Relaxed crystal structures

In2GeSe2 (P-3m1), relaxed in r2SCAN+rVV10:
{"group": "P-3m1", "cell": {"a": 3.981, "c": 9.136}, "sites": [["In", "2d", "1/3", "2/3", 0.3732], ["Ge", "1a", 0, 0, 0], ["Se", "2d", "1/3", "2/3", 0.8239]]}

In2GeSe2 (R3m), relaxed in r2SCAN+rVV10:
{"group": "R3m", "cell": {"a": 4.017, "c": 60.418}, "sites": [["Se", "3a", 0, 0, 0.3333], ["In", "3a", 0, 0, 0.021], ["In", "3a", 0, 0, 0.0671], ["Se", "3a", 0, 0, 0.4214], ["Se", "3a", 0, 0, 0.806], ["In", "3a", 0, 0, 0.4935], ["Ge", "3a", 0, 0, 0.5369], ["Ge", "3a", 0, 0, 0.2172], ["In", "3a", 0, 0, 0.2605], ["Se", "3a", 0, 0, 0.948]]}

In2GeSe2 (P21/m), relaxed in r2SCAN+rVV10:
{"group": "P2_1/m", "cell": {"a": 6.982, "b": 4, "c": 10.502, "beta": 89.34}, "sites": [["Ge", "2e", 0.1055, 0.25, -0.0026], ["In", "2e", 0.2382, 0.25, 0.2283], ["In", "2e", 0.7573, 0.75, 0.2354], ["Se", "2e", 0.9115, 0.25, 0.3635], ["Se", "2e", 0.4145, 0.75, 0.3401]]}

In2GeSe2 (P21/m), relaxed in r2SCAN+rVV10:
{"group": "P2_1/m", "cell": {"a": 11.397, "b": 4.048, "c": 6.363, "beta": 119.96}, "sites": [["In", "2e", 0.5066, 0.25, 0.1985], ["In", "2e", 0.8022, 0.25, 0.2661], ["Ge", "2e", 0.1693, 0.25, 0.2543], ["Se", "2e", 0.3367, 0.75, 0.2815], ["Se", "2e", 0.9593, 0.75, 0.2047]]}

In2GeSe2 (Pnma), relaxed in r2SCAN+rVV10:
{"group": "Pnma", "cell": {"a": 12.689, "b": 3.982, "c": 11.341}, "sites": [["Ge", "4c", 0.0533, 0.25, 0.0249], ["In", "4c", 0.0441, 0.25, 0.2539], ["In", "4c", 0.7979, 0.75, 0.1344], ["Se", "4c", 0.8323, 0.25, 0.2845], ["Se", "4c", 0.0924, 0.75, 0.3962]]}

In2GeSe2 (R3m), relaxed in r2SCAN+rVV10:
{"group": "R3m", "cell": {"a": 4.066, "c": 61.008}, "sites": [["Se", "3a", 0, 0, 0.3333], ["In", "3a", 0, 0, 0.0205], ["In", "3a", 0, 0, 0.0662], ["Se", "3a", 0, 0, 0.42], ["In", "3a", 0, 0, 0.8039], ["Se", "3a", 0, 0, 0.1639], ["Ge", "3a", 0, 0, 0.2032], ["Ge", "3a", 0, 0, 0.5487], ["Se", "3a", 0, 0, 0.5879], ["In", "3a", 0, 0, 0.9479]]}

In2GeSe2 (P3m1), relaxed in r2SCAN+rVV10:
{"group": "P3m1", "cell": {"a": 4.014, "c": 160.864}, "sites": [["Se", "1b", "1/3", "2/3", 0], ["In", "1a", 0, 0, 0.0079], ["In", "1a", 0, 0, 0.0252], ["Se", "1b", "1/3", "2/3", 0.0331], ["Se", "1c", "2/3", "1/3", 0.0524], ["In", "1b", "1/3", "2/3", 0.0603], ["In", "1b", "1/3", "2/3", 0.0776], ["Se", "1c", "2/3", "1/3", 0.0855], ["Se", "1a", 0, 0, 0.1047], ["In", "1c", "2/3", "1/3", 0.1126], ["In", "1c", "2/3", "1/3", 0.1299], ["Se", "1a", 0, 0, 0.1378], ["Se", "1b", "1/3", "2/3", 0.1571], ["In", "1a", 0, 0, 0.165], ["In", "1a", 0, 0, 0.1823], ["Se", "1b", "1/3", "2/3", 0.1902], ["Se", "1c", "2/3", "1/3", 0.2094], ["In", "1b", "1/3", "2/3", 0.2173], ["In", "1b", "1/3", "2/3", 0.2347], ["Se", "1c", "2/3", "1/3", 0.2425], ["Se", "1a", 0, 0, 0.2618], ["In", "1c", "2/3", "1/3", 0.2697], ["In", "1c", "2/3", "1/3", 0.287], ["Se", "1a", 0, 0, 0.2949], ["Se", "1b", "1/3", "2/3", 0.3142], ["In", "1a", 0, 0, 0.322], ["In", "1a", 0, 0, 0.3394], ["Se", "1b", "1/3", "2/3", 0.3473], ["Se", "1c", "2/3", "1/3", 0.3665], ["In", "1b", "1/3", "2/3", 0.3744], ["In", "1b", "1/3", "2/3", 0.3917], ["Se", "1c", "2/3", "1/3", 0.3996], ["Se", "1a", 0, 0, 0.4189], ["In", "1c", "2/3", "1/3", 0.4268], ["In", "1c", "2/3", "1/3", 0.4441], ["Se", "1a", 0, 0, 0.452], ["Se", "1b", "1/3", "2/3", 0.4712], ["In", "1a", 0, 0, 0.4791], ["In", "1a", 0, 0, 0.4964], ["Se", "1b", "1/3", "2/3", 0.5043], ["Se", "1c", "2/3", "1/3", 0.5236], ["In", "1b", "1/3", "2/3", 0.5315], ["In", "1b", "1/3", "2/3", 0.5488], ["Se", "1c", "2/3", "1/3", 0.5567], ["Se", "1a", 0, 0, 0.5759], ["In", "1c", "2/3", "1/3", 0.5838], ["In", "1c", "2/3", "1/3", 0.6012], ["Se", "1a", 0, 0, 0.609], ["Se", "1b", "1/3", "2/3", 0.6283], ["In", "1a", 0, 0, 0.6362], ["In", "1a", 0, 0, 0.6535], ["Se", "1b", "1/3", "2/3", 0.6614], ["Se", "1c", "2/3", "1/3", 0.6807], ["In", "1b", "1/3", "2/3", 0.6886], ["In", "1b", "1/3", "2/3", 0.7059], ["Se", "1c", "2/3", "1/3", 0.7138], ["Se", "1a", 0, 0, 0.733], ["In", "1c", "2/3", "1/3", 0.7409], ["In", "1c", "2/3", "1/3", 0.7582], ["Se", "1a", 0, 0, 0.7661], ["Se", "1b", "1/3", "2/3", 0.7854], ["In", "1a", 0, 0, 0.7932], ["Ge", "1a", 0, 0, 0.8095], ["Ge", "1c", "2/3", "1/3", 0.8146], ["Ge", "1c", "2/3", "1/3", 0.8298], ["Ge", "1b", "1/3", "2/3", 0.8348], ["Ge", "1b", "1/3", "2/3", 0.85], ["Ge", "1a", 0, 0, 0.8551], ["Ge", "1a", 0, 0, 0.8703], ["Ge", "1c", "2/3", "1/3", 0.8753], ["Ge", "1c", "2/3", "1/3", 0.8906], ["Ge", "1b", "1/3", "2/3", 0.8956], ["Ge", "1b", "1/3", "2/3", 0.9108], ["Ge", "1a", 0, 0, 0.9158], ["Ge", "1a", 0, 0, 0.9311], ["Ge", "1c", "2/3", "1/3", 0.9361], ["Ge", "1c", "2/3", "1/3", 0.9513], ["Ge", "1b", "1/3", "2/3", 0.9564], ["In", "1b", "1/3", "2/3", 0.9727], ["Se", "1a", 0, 0, 0.9805]]}

In2GeSe2 (R3m), relaxed in r2SCAN:
{"group": "R3m", "cell": {"a": 4.032, "c": 62.258}, "sites": [["Se", "3a", 0, 0, 0.6667], ["In", "3a", 0, 0, 0.0204], ["In", "3a", 0, 0, 0.0653], ["Se", "3a", 0, 0, 0.7523], ["Se", "3a", 0, 0, 0.4736], ["In", "3a", 0, 0, 0.8271], ["Ge", "3a", 0, 0, 0.8694], ["Ge", "3a", 0, 0, 0.5493], ["In", "3a", 0, 0, 0.5916], ["Se", "3a", 0, 0, 0.9452]]}

In2GeSe2 (P-3m1), relaxed in r2SCAN+rVV10:
{"group": "P-3m1", "cell": {"a": 4.016, "c": 60.301}, "sites": [["In", "2c", 0, 0, 0.0231], ["In", "2c", 0, 0, 0.3958], ["In", "2d", "1/3", "2/3", 0.1172], ["In", "2d", "1/3", "2/3", 0.1634], ["In", "2d", "1/3", "2/3", 0.2563], ["In", "2d", "1/3", "2/3", 0.3024], ["Ge", "2c", 0, 0, 0.4392], ["Ge", "2d", "1/3", "2/3", 0.5067], ["Ge", "2d", "1/3", "2/3", 0.5473], ["Se", "2c", 0, 0, 0.0961], ["Se", "2c", 0, 0, 0.1844], ["Se", "2d", "1/3", "2/3", 0.0441], ["Se", "2d", "1/3", "2/3", 0.3749], ["Se", "2d", "1/3", "2/3", 0.6765], ["Se", "2d", "1/3", "2/3", 0.7648]]}
